Relaxed structures from a DFT study of these cases:
- solid W(C11H11)(allyl)(CO)2 (C11H11 has SMILES Cc1ccc(C)[c-]2cccc12); molecular crystal, 4 formula units per primitive cell, hypothetical packing copied from the Mo analogue
- gaseous W(C11H11)(allyl)(CO)2 (C11H11 has SMILES Cc1ccc(C)[c-]2cccc12); 4 formula units per primitive cell, hypothetical packing copied from the Mo analogue

They can include metastable forms, forms that only their symmetry keeps from distorting, and reference structures, such as a clean host or a free molecule. Many lattices were held, and may come from another functional.

The crystal (WC16H16O2), relaxed in rev-vdW-DF2 with the lattice free:
{"group": "P2_1/c", "cell": {"a": 9.102, "b": 13.604, "c": 12.542, "beta": 118.15}, "sites": [["C", "4e", 0.0189, 0.7063, 0.9773], ["C", "4e", 0.0205, 0.7055, 0.5494], ["C", "4e", 0.0323, 0.5345, 0.6938], ["C", "4e", 0.0408, 0.0527, 0.2695], ["C", "4e", 0.0797, 0.1106, 0.8306], ["C", "4e", 0.0848, 0.1943, 0.9002], ["C", "4e", 0.1336, 0.6266, 0.5682], ["C", "4e", 0.1411, 0.5422, 0.6414], ["C", "4e", 0.2579, 0.613, 0.5292], ["C", "4e", 0.2707, 0.022, 0.1473], ["C", "4e", 0.3284, 0.7058, 0.8513], ["C", "4e", 0.336, 0.52, 0.5738], ["C", "4e", 0.3868, 0.0515, 0.6561], ["C", "4e", 0.4087, 0.7203, 0.3166], ["C", "4e", 0.425, 0.6286, 0.9294], ["C", "4e", 0.4294, 0.2085, 0.7798], ["H", "4e", 0.0164, 0.1217, 0.2175], ["H", "4e", 0.023, 0.2263, 0.618], ["H", "4e", 0.0495, 0.5462, 0.1957], ["H", "4e", 0.0649, 0.1488, 0.5211], ["H", "4e", 0.1447, 0.6742, 0.0124], ["H", "4e", 0.1664, 0.0604, 0.3477], ["H", "4e", 0.1672, 0.1069, 0.7938], ["H", "4e", 0.175, 0.2478, 0.413], ["H", "4e", 0.1919, 0.7026, 0.8074], ["H", "4e", 0.2816, 0.6619, 0.4704], ["H", "4e", 0.3038, 0.0929, 0.1927], ["H", "4e", 0.332, 0.665, 0.2503], ["H", "4e", 0.3599, 0.5693, 0.9486], ["H", "4e", 0.4301, 0.0137, 0.0554], ["H", "4e", 0.4496, 0.1442, 0.4983], ["H", "4e", 0.4659, 0.1964, 0.1179], ["O", "4e", 0.2657, 0.0052, 0.5951], ["O", "4e", 0.3349, 0.239, 0.2924], ["W", "4e", 0.413, 0.6234, 0.7385]]}

A free molecule (16 C, 16 H, 2 O and 1 W atoms), relaxed in rev-vdW-DF2:
35
pbc="F F F"
H -0.973 2.77 2.228
H -2.752 2.385 0.566
H 2.468 2.664 1.716
H 2.144 1.07 2.412
H 1.283 2.502 3.036
H -3.573 1.452 -1.499
H -2.679 0.026 -2.093
H -2.374 1.617 -2.808
H 0.474 -2.834 2.096
H 0.801 -1.092 2.595
H -2.313 -1.765 -0.315
H -1.421 -3.244 0.326
H -1.256 -0.332 1.422
H 2.509 -0.445 -2.583
H 3.047 0.573 -0.142
H -0.119 -0.111 -3.099
O 3.032 -3.076 0.484
O 0.095 -3.712 -2.26
C 2.115 -2.41 0.167
C 0.292 -2.805 -1.536
C -0.72 2.239 1.307
C -1.746 2.017 0.348
C 0.58 1.805 1.121
C -1.522 1.351 -0.842
C 1.67 2.024 2.127
C -2.596 1.101 -1.858
C 0.32 -1.773 1.888
C -1.452 -2.156 0.233
C -0.875 -1.344 1.248
C 1.785 0.014 -1.914
C 2.069 0.545 -0.617
C 0.39 0.182 -2.185
C 0.859 1.133 -0.106
C -0.188 0.907 -1.085
W 0.629 -1.279 -0.377
